Relaxed crystal structures

Zn2VO4 (Imma), relaxed in r2SCAN+U:
{"group": "Imma", "cell": {"a": 5.928, "b": 5.934, "c": 8.406}, "sites": [["Zn", "4a", 0, 0, 0], ["Zn", "4e", 0, 0.25, 0.6174], ["V", "4c", 0.25, 0.25, 0.25], ["O", "8h", 0, 0.0259, 0.2534], ["O", "8i", 0.2388, 0.25, 0.0271]]}

LiV3O4 (Pm-3m), relaxed in r2SCAN+U:
{"group": "Pm-3m", "cell": {"a": 4.205}, "sites": [["Li", "1a", 0, 0, 0], ["V", "3c", 0, 0.5, 0.5], ["O", "1b", 0.5, 0.5, 0.5], ["O", "3d", 0.5, 0, 0]]}

Li3V5O8 (P1), relaxed in r2SCAN+U:
{"group": "P1", "cell": {"a": 5.14, "b": 5.169, "c": 5.837, "alpha": 89.92, "beta": 89.34, "gamma": 68.49}, "sites": [["Li", "1a", 0, 0, 0], ["Li", "1a", 0.0002, 0.5072, 0.2433], ["Li", "1a", 0.5001, 0.492, 0.4855], ["V", "1a", 0.0083, 0.9976, 0.4894], ["V", "1a", 0.4863, 0.0006, 0.2505], ["V", "1a", 0.4998, 0.4936, 0.9938], ["V", "1a", 0.5052, 0.9912, 0.7464], ["V", "1a", 0.9896, 0.5081, 0.7452], ["O", "1a", 0.2468, 0.2485, 0.5], ["O", "1a", 0.2483, 0.2554, 0.9898], ["O", "1a", 0.2561, 0.7407, 0.7494], ["O", "1a", 0.2671, 0.7479, 0.2368], ["O", "1a", 0.7264, 0.2323, 0.2354], ["O", "1a", 0.7403, 0.7451, 0.0009], ["O", "1a", 0.7468, 0.2506, 0.7462], ["O", "1a", 0.7576, 0.754, 0.4928]]}

Mg3V5O8 (C222), relaxed in r2SCAN+U:
{"group": "C222", "cell": {"a": 8.533, "b": 6.071, "c": 6.072}, "sites": [["Mg", "2a", 0, 0, 0], ["Mg", "4k", 0.25, 0.25, 0.7505], ["V", "4k", 0.25, 0.25, 0.2476], ["V", "2b", 0, 0.5, 0], ["V", "2c", 0.5, 0, 0.5], ["V", "2d", 0, 0, 0.5], ["O", "8l", 0.9938, 0.2451, 0.245], ["O", "4e", 0.2445, 0, 0], ["O", "4f", 0.2518, 0, 0.5]]}

Sc2V5O8 (C222), relaxed in r2SCAN+U:
{"group": "C222", "cell": {"a": 8.523, "b": 6.097, "c": 6.154}, "sites": [["Sc", "4k", 0.25, 0.25, 0.7619], ["V", "4k", 0.25, 0.25, 0.2455], ["V", "2b", 0, 0.5, 0], ["V", "2c", 0.5, 0, 0.5], ["V", "2d", 0, 0, 0.5], ["O", "8l", 0.9982, 0.2591, 0.2584], ["O", "4e", 0.2559, 0, 0], ["O", "4f", 0.2487, 0, 0.5]]}

Sc2V5O8 (P2), relaxed in r2SCAN+U:
{"group": "P2", "cell": {"a": 5.272, "b": 6.133, "c": 5.287, "beta": 109.03}, "sites": [["Sc", "1a", 0, 0.01, 0], ["Sc", "1c", 0.5, 0.7295, 0], ["V", "1a", 0, 0.479, 0], ["V", "1d", 0.5, -0.0028, 0.5], ["V", "1d", 0.5, 0.4735, 0.5], ["V", "1c", 0.5, 0.24, 0], ["V", "1b", 0, 0.7352, 0.5], ["O", "2e", 0.2566, 0.2367, 0.2409], ["O", "2e", 0.2494, 0.74, 0.2478], ["O", "2e", 0.2579, 0.9756, 0.7662], ["O", "2e", 0.2587, 0.4971, 0.7595]]}

V7O8 (I-42m), relaxed in r2SCAN+U:
{"group": "I-42m", "cell": {"a": 5.983, "c": 8.6}, "sites": [["V", "2a", 0, 0, 0], ["V", "4c", 0, 0.5, 0], ["V", "8i", 0.2491, 0.2491, 0.2644], ["O", "4d", 0, 0.5, 0.25], ["O", "4e", 0, 0, 0.2385], ["O", "8i", 0.2363, 0.2363, 0.0134]]}

Li3V5O8 (P2/m), relaxed in r2SCAN+U:
{"group": "P2/m", "cell": {"a": 5.114, "b": 5.858, "c": 5.21, "beta": 110.22}, "sites": [["V", "1a", 0, 0, 0], ["Li", "1b", 0, 0.5, 0], ["Li", "2j", 0.5, 0.2624, 0], ["V", "2k", 0, 0.2573, 0.5], ["V", "1g", 0.5, 0, 0.5], ["V", "1h", 0.5, 0.5, 0.5], ["O", "2m", 0.2334, 0, 0.7344], ["O", "2n", 0.2414, 0.5, 0.7351], ["O", "4o", 0.7504, 0.2552, 0.7397]]}

Li3V5O8 (P2), relaxed in r2SCAN+U:
{"group": "P2", "cell": {"a": 5.151, "b": 2.963, "c": 9.823, "beta": 101.74}, "sites": [["Li", "1a", 0, 0, 0], ["Li", "2e", 0.2421, 0.4975, 0.2391], ["V", "1b", 0, 0.5532, 0.5], ["V", "1c", 0.5, 0.4965, 0], ["V", "1d", 0.5, 0.006, 0.5], ["V", "2e", 0.2431, 0.9984, 0.7499], ["O", "2e", 0.1175, 0.0437, 0.3737], ["O", "2e", 0.1405, 0.4852, 0.8722], ["O", "2e", 0.3717, 0.5132, 0.6293], ["O", "2e", 0.3958, 0.997, 0.1207]]}
